Relaxed surfaces of TeS4Cd5 (I-4)

Miller indices refer to the conventional cell with roughly a = 9.4 Å, c = 5.9 Å. A slab's termination, or an adsorbate's site, needn't be the most stable one. Unless it was free, the lattice is the bulk crystal's, which may come from another functional.

A (120) slab (25 Cd, 20 S and 5 Te atoms), relaxed in r2SCAN+rVV10:
50
Lattice="5.9853 0 0 0 21.1167 0 0 0 23.1101" pbc="T T F"
Te 3.031 14.764 6.891
S 3.056 2.246 7.192
S 2.962 6.323 7.182
S 2.996 10.505 7.296
S 3.032 18.94 7.254
Cd 2.077 0.047 7.66
Cd 1.786 4.253 7.843
Cd 1.714 12.544 7.816
Cd 1.665 16.964 7.817
Cd 1.855 8.408 7.871
Cd 4.483 6.371 9.192
Cd 4.411 14.736 9.338
Cd 4.253 2.268 9.412
S 5.866 4.246 9.443
S 5.868 8.497 9.403
Cd 4.367 10.565 9.402
Te 5.883 21.112 9.371
S 5.87 12.633 9.499
S 5.851 16.844 9.524
Cd 4.254 18.836 9.458
Cd 1.257 8.581 11.533
S 2.894 10.557 11.521
Cd 1.515 12.712 11.48
S 2.925 14.841 11.458
S 2.894 2.113 11.589
Cd 1.257 4.089 11.577
Te 2.934 6.335 11.555
Cd 1.393 16.893 11.555
Cd 1.515 21.075 11.631
S 2.925 18.945 11.652
S 5.87 0.037 13.611
S 5.851 16.943 13.587
Cd 4.367 2.105 13.708
S 5.868 4.173 13.707
S 5.866 8.424 13.667
Cd 4.253 10.402 13.698
Te 5.883 12.675 13.739
Cd 4.254 14.951 13.652
Cd 4.411 19.051 13.772
Cd 4.483 6.299 13.918
Cd 1.855 4.262 15.239
Cd 1.714 0.126 15.294
Cd 1.786 8.417 15.267
Cd 1.665 16.823 15.293
Cd 2.077 12.623 15.45
S 2.996 2.165 15.814
S 2.962 6.347 15.928
S 3.056 10.424 15.918
S 3.032 14.847 15.856
Te 3.031 19.023 16.22

A (312) slab (25 Cd, 20 S and 5 Te atoms), relaxed in r2SCAN+rVV10 with the first 10 atoms held:
50
Lattice="7.3176 0 0 2.422 17.2539 0 0 0 23.1937" pbc="T T F"
Cd 2.362 9.381 11.418
Cd 5.055 16.323 11.534
Te 0 0 11.584
Cd 7.272 2.792 11.609
S 4.826 3.471 11.553
S 2.404 6.849 11.598
S 7.343 10.394 11.557
Cd 7.305 12.94 11.584
S 4.906 13.794 11.629
Cd 4.791 6.012 11.776
Te 4.734 13.7 6.992
S 7.225 0.037 7.181
S 2.353 6.837 7.209
S 4.76 3.27 7.28
S 7.335 10.317 7.287
Cd 4.455 5.664 7.7
Cd 2.151 9.212 7.843
Cd 7.147 12.703 7.844
Cd 4.488 16.304 7.824
Cd 6.969 2.378 7.925
Cd 8.491 16.349 9.202
S 3.702 0.008 9.439
Cd 3.659 2.559 9.437
Cd 1.415 5.979 9.382
Cd 6.094 9.714 9.399
S 1.264 3.446 9.502
Te 6.113 6.924 9.491
S 3.642 10.403 9.464
Cd 3.679 12.979 9.502
S 8.566 13.82 9.549
S 3.711 0.028 13.641
S 1.286 3.498 13.64
Cd 3.701 2.591 13.691
S 6.134 6.902 13.741
Cd 6.275 9.459 13.699
Te 3.643 10.37 13.693
S 8.484 13.827 13.691
Cd 1.227 6.044 13.763
Cd 3.622 13.158 13.789
Cd 8.478 16.36 13.971
Cd 7.147 2.316 15.281
Cd 6.936 12.666 15.28
Cd 4.577 16.219 15.261
Cd 4.526 5.94 15.389
Cd 1.95 9.179 15.495
S 2.275 6.79 15.932
S 7.132 10.298 15.93
S 4.847 13.849 15.871
S 2.44 17.203 15.965
Te 4.757 3.324 16.191

A (130) slab (40 Cd, 32 S and 8 Te atoms), relaxed in r2SCAN+rVV10 with the first 30 atoms held:
80
Lattice="11.9707 0 0 2.9927 14.9318 0 0 0 26.3254" pbc="T T F"
Cd 4.642 2.643 11.218
Cd 10.627 2.643 11.218
S 5.976 4.788 11.44
S 11.961 4.788 11.44
Cd 4.336 6.732 11.634
Cd 10.321 6.732 11.634
Te 5.985 8.959 11.978
Te 11.971 8.959 11.978
Cd 4.336 11.186 12.321
Cd 10.321 11.186 12.321
S 5.976 13.13 12.515
S 11.961 13.13 12.515
Cd 1.649 0.344 12.737
Cd 7.635 0.344 12.737
S 3.002 2.449 13.163
S 8.988 2.449 13.163
Cd 1.496 4.48 13.471
Cd 7.482 4.48 13.471
S 3.002 6.51 13.779
S 8.988 6.51 13.779
Cd 7.635 8.615 14.205
Cd 13.62 8.615 14.205
S 2.983 10.76 14.427
S 8.968 10.76 14.427
Cd 7.329 12.705 14.62
Cd 13.314 12.705 14.62
Te 0 0 14.964
Te 5.985 0 14.964
Cd 4.336 2.227 15.308
Cd 10.321 2.227 15.308
S 11.811 5.254 7.153
S 12.016 9.579 7.659
S 6.149 9.696 7.654
Cd 11.02 7.331 7.945
S 6.16 13.758 8.312
S 12.078 13.66 8.36
Cd 4.544 8.206 8.475
Te 9.328 2.951 8.659
Te 3.351 3.076 8.749
Cd 10.919 11.529 8.654
Cd 4.97 11.684 8.666
Cd 1.928 0.809 9.141
Cd 1.181 4.775 9.096
Cd 7.869 0.718 9.183
S 8.944 7.152 9.529
S 2.84 7.044 9.597
Cd 7.644 9.293 9.719
Cd 13.48 9.27 9.659
Cd 7.826 4.893 9.766
S 2.999 11.331 10.15
S 8.955 11.399 10.197
Cd 13.481 13.425 10.424
Cd 7.467 13.46 10.438
S 5.998 0.527 10.827
S 12.014 0.525 10.77
S 11.951 4.218 15.497
S 5.91 4.269 15.454
Cd 10.502 6.268 15.877
Cd 4.495 6.365 15.898
S 11.933 8.401 16.121
S 5.999 8.479 16.166
Cd 4.416 10.52 16.503
Cd 10.521 10.493 16.469
S 5.762 12.717 16.646
Cd 11.133 14.766 16.719
S 12.054 12.463 16.829
Cd 7.699 3.899 17.112
Cd 1.805 3.944 17.181
Cd 1.356 0.156 17.51
S 3.126 1.899 17.467
S 9.099 1.919 17.496
Cd 7.859 8.118 17.79
Cd 1.809 8.306 17.79
Cd 7.437 11.595 17.838
Te 9.201 5.856 18.353
Te 3.181 6.013 18.35
Cd 14.152 12.492 18.446
S 3.109 10.22 18.605
S 9.11 10.16 18.603
S 14.813 14.584 19.312

A (211) slab (15 Cd, 12 S and 3 Te atoms), relaxed in r2SCAN+rVV10 with the first 10 atoms held:
30
Lattice="7.3176 0 0 3.6459 10.5695 0 0 0 24.0498" pbc="T T F"
S 4.852 2.479 10.641
Cd 7.239 1.695 10.983
S 3.602 9.73 11.273
Cd 6.048 9.076 11.463
Te 6.094 6.336 11.997
Cd 8.726 5.414 12.135
S 1.26 2.955 12.733
Cd 3.659 2.109 12.86
S 7.343 10.179 13.343
Cd 9.68 9.158 13.409
S 3.649 9.055 7.117
S 6.058 5.49 7.762
Cd 5.597 7.916 7.854
Te 0.919 1.987 8.319
Cd 8.225 4.708 8.625
Cd 3.32 1.107 9.174
Cd 9.825 8.577 9.17
S 7.344 9.23 9.293
Cd 4.791 4.924 9.814
S 2.516 6.04 9.983
S 2.409 6.671 14.135
Cd 4.857 6.033 14.424
S 4.973 3.419 14.656
Cd 7.387 2.388 14.946
Cd 5.812 9.347 15.121
Cd 8.013 6.09 15.822
Te 10.689 10.379 15.794
Cd 3.089 3.528 16.041
S 5.934 7.199 16.38
S 8.278 3.843 16.927
